Relaxed point defects in TeLi2 (Fm-3m)

Each is one defect in a periodic cell, named by the atoms that it adds and removes. Nearby atoms may have rearranged, and its site needn't be the most stable one. Unless it was free, the lattice is the bulk crystal's, which may come from another functional.

One interstitial H atom (HLi32Te16, charge +1), loosely relaxed in r2SCAN:
49
Lattice="-6.5134 6.5134 -6.5134 6.5134 6.5134 -6.5134 -6.5134 -6.5134 -6.5134" pbc="T T T"
H -5.26 6.533 -18.285
Li -4.909 1.632 -14.638
Li -4.925 4.899 -14.645
Te -12.993 0.013 -13.002
Te -6.519 0.009 -13.031
Te -3.271 3.293 -13.034
Li -4.893 -1.603 -11.414
Li -8.127 1.644 -11.442
Li -4.894 1.632 -11.415
Li -1.69 1.72 -11.353
Li -4.899 4.912 -11.407
Li -1.645 4.926 -11.406
Li -1.643 8.13 -11.409
Te -6.52 -3.223 -9.788
Te -9.824 0.02 -9.826
Te -3.249 0.017 -9.797
Te -6.52 3.252 -9.785
Te -0.017 3.307 -9.769
Te -3.28 6.53 -9.766
Te -0.018 9.75 -9.769
Li -8.269 -4.662 -8.268
Li -8.277 4.687 -8.277
Li -4.834 -4.792 -8.206
Li -4.891 -1.587 -8.16
Li -1.625 -1.595 -8.155
Li -4.893 1.616 -8.159
Li -1.624 1.624 -8.153
Li -4.835 4.823 -8.205
Li -8.147 -1.594 -8.149
Li -8.146 1.621 -8.146
Li 1.586 1.643 -8.13
Li -1.639 4.918 -8.14
Li 1.604 4.911 -8.125
Li -1.637 8.139 -8.139
Te -3.253 -3.205 -6.532
Te -6.525 0.009 -6.527
Te -0.003 0.009 -6.52
Te -3.252 3.234 -6.532
Te 3.241 3.251 -6.522
Li -4.893 -1.564 -4.893
Li -1.61 -1.602 -4.909
Li -4.894 1.595 -4.894
Li -1.61 1.631 -4.91
Li 1.613 1.63 -4.895
Li -1.616 4.898 -4.926
Li -4.748 4.622 -4.752
Li 4.823 4.824 -4.84
Li -4.744 -4.585 -4.747
Te -3.212 0.017 -3.213
